Relaxed crystal structures

BaPdPb3 (I4mm), relaxed in r2SCAN:
{"group": "I4mm", "cell": {"a": 5.104, "c": 11.53}, "sites": [["Ba", "2a", 0, 0, 0], ["Pd", "2a", 0, 0, 0.3467], ["Pb", "2a", 0, 0, 0.5819], ["Pb", "4b", 0, 0.5, 0.2514]]}

Li2BaPt2 (P4/mmm), relaxed in r2SCAN:
{"group": "P4/mmm", "cell": {"a": 4.317, "c": 5.534}, "sites": [["Ba", "1a", 0, 0, 0], ["Li", "2e", 0, 0.5, 0.5], ["Pt", "2h", 0.5, 0.5, 0.2419]]}

Li2BaPd2 (P4/mmm), relaxed in PBEsol:
{"group": "P4/mmm", "cell": {"a": 4.283, "c": 5.582}, "sites": [["Ba", "1a", 0, 0, 0], ["Li", "2e", 0, 0.5, 0.5], ["Pd", "2h", 0.5, 0.5, 0.241]]}

BaMg2Ir2 (P4/mmm), relaxed in PBEsol:
{"group": "P4/mmm", "cell": {"a": 4.443, "c": 5.5}, "sites": [["Ba", "1a", 0, 0, 0], ["Mg", "2e", 0, 0.5, 0.5], ["Ir", "2h", 0.5, 0.5, 0.2246]]}

Li4BaCaPt4 (P4/mmm), relaxed in r2SCAN:
{"group": "P4/mmm", "cell": {"a": 4.198, "c": 11.001}, "sites": [["Ba", "1a", 0, 0, 0], ["Ca", "1b", 0, 0, 0.5], ["Li", "4i", 0, 0.5, 0.2584], ["Pt", "2h", 0.5, 0.5, 0.1241], ["Pt", "2h", 0.5, 0.5, 0.3832]]}

BaPtC3 (P6/mmm), relaxed in r2SCAN:
{"group": "P6/mmm", "cell": {"a": 4.349, "c": 9.962}, "sites": [["Ba", "2e", 0, 0, 0.2254], ["Pt", "2c", "1/3", "2/3", 0], ["C", "6k", 0.3331, 0, 0.5]]}

BaPt (P63/mmc), relaxed in r2SCAN:
{"group": "P6_3/mmc", "cell": {"a": 4.559, "c": 17.029}, "sites": [["Ba", "4f", "1/3", "2/3", 0.1306], ["Pt", "2b", 0, 0, 0.25], ["Pt", "2d", "1/3", "2/3", 0.75]]}

BaPdC3 (P6/mmm), relaxed in PBEsol:
{"group": "P6/mmm", "cell": {"a": 4.344, "c": 9.743}, "sites": [["Ba", "2e", 0, 0, 0.2221], ["Pd", "2c", "1/3", "2/3", 0], ["C", "6k", 0.333, 0, 0.5]]}

BaSrPt2C6 (P6mm), relaxed in r2SCAN:
{"group": "P6mm", "cell": {"a": 4.344, "c": 9.583}, "sites": [["Ba", "1a", 0, 0, 0.235], ["Sr", "1a", 0, 0, 0.7847], ["Pt", "2b", "1/3", "2/3", -0.0025], ["C", "6d", 0.3331, 0, 0.5186]]}

BaPtC3 (R-3m), relaxed in r2SCAN:
{"group": "R-3m", "cell": {"a": 4.348, "c": 29.84}, "sites": [["Ba", "6c", 0, 0, 0.0753], ["Pt", "6c", 0, 0, 0.3333], ["C", "18g", 0.3334, 0, 0.5]]}

BaPtC3 (P-3m1), relaxed in r2SCAN:
{"group": "P-3m1", "cell": {"a": 4.324, "c": 10.706}, "sites": [["Ba", "2d", "1/3", "2/3", 0.7527], ["Pt", "2d", "1/3", "2/3", 0.025], ["C", "6h", 0.3334, 0, 0.5]]}
